Relaxed structures: Fm-3m Al(111) on Pm-3m VIr3(111)

4 cells of Al(111) on 1 of VIr3(111), with [01-1] along [10-1]; the film is strained by −4.5% and −4.5% in the plane and +3.5% along its normal. The learned potential PET-MAD placed the film on the substrate, for up to three pairs of terminations. DFT then relaxed up to 6 Å on each side of the interface, with the rest of the substrate held and the rest of the film rigid, and the same atoms of each slab alone.

The interface (Al24Ir18V6), relaxed in r2SCAN+rVV10:
48
Lattice="5.3735 0 0 -2.6868 4.6536 0 0 0 38.4" pbc="T T F"
Ir 0.002 1.585 6.814
Ir -1.313 3.859 6.815
Ir 1.316 3.86 6.813
V 2.688 1.549 6.874
Ir 1.338 0.774 8.948
Ir 4.033 0.774 8.946
V -0.003 3.103 8.853
Ir 2.687 3.108 8.947
Ir 2.688 0.005 11.143
Ir 1.345 2.324 11.143
Ir 4.027 2.327 11.143
V -2.682 4.653 11.197
V 2.69 1.55 13.242
Ir 0.001 1.554 13.345
Ir -1.337 3.876 13.345
Ir 1.343 3.877 13.345
Ir 1.346 0.777 15.532
Ir 4.03 0.776 15.529
Ir 2.689 3.102 15.532
V 0.006 3.101 15.603
V -2.679 4.651 17.567
Ir -1.332 2.325 17.755
Ir 1.352 2.324 17.757
Ir 0.009 4.648 17.755
Al 1.333 0.766 19.821
Al 4.047 0.768 19.824
Al 0.004 3.102 19.79
Al 2.692 3.119 19.821
Al -0.003 1.561 22.171
Al 2.681 1.557 22.165
Al -1.342 3.88 22.167
Al 1.336 3.879 22.171
Al 2.654 0.022 24.553
Al 5.341 0.022 24.553
Al 1.31 2.349 24.553
Al 3.997 2.349 24.553
Al 1.31 0.797 26.929
Al 3.997 0.797 26.929
Al -0.033 3.124 26.929
Al 2.654 3.124 26.929
Al -0.028 1.571 29.301
Al 2.659 1.571 29.301
Al -1.371 3.898 29.301
Al 1.316 3.898 29.301
Al 2.656 0.022 31.674
Al 5.342 0.022 31.674
Al 1.312 2.349 31.674
Al 3.999 2.349 31.674

The strained slab of Fm-3m Al(111) alone (Al24), relaxed in r2SCAN+rVV10:
24
Lattice="5.3735 0 0 -2.6868 4.6536 0 0 0 25.6" pbc="T T F"
Al 1.338 0.79 6.781
Al 4.025 0.79 6.781
Al -0.005 3.116 6.781
Al 2.682 3.116 6.781
Al 0.012 1.557 9.208
Al 2.699 1.557 9.208
Al -1.332 3.884 9.208
Al 1.355 3.884 9.209
Al 0.004 0.012 11.617
Al 2.691 0.012 11.617
Al -1.339 2.338 11.617
Al 1.348 2.338 11.617
Al 1.348 0.787 13.993
Al 4.034 0.787 13.993
Al 0.004 3.114 13.993
Al 2.691 3.114 13.993
Al 0.009 1.561 16.365
Al 2.696 1.561 16.365
Al -1.334 3.888 16.365
Al 1.353 3.888 16.365
Al 0.006 0.012 18.738
Al 2.693 0.012 18.738
Al -1.337 2.339 18.738
Al 1.349 2.339 18.738
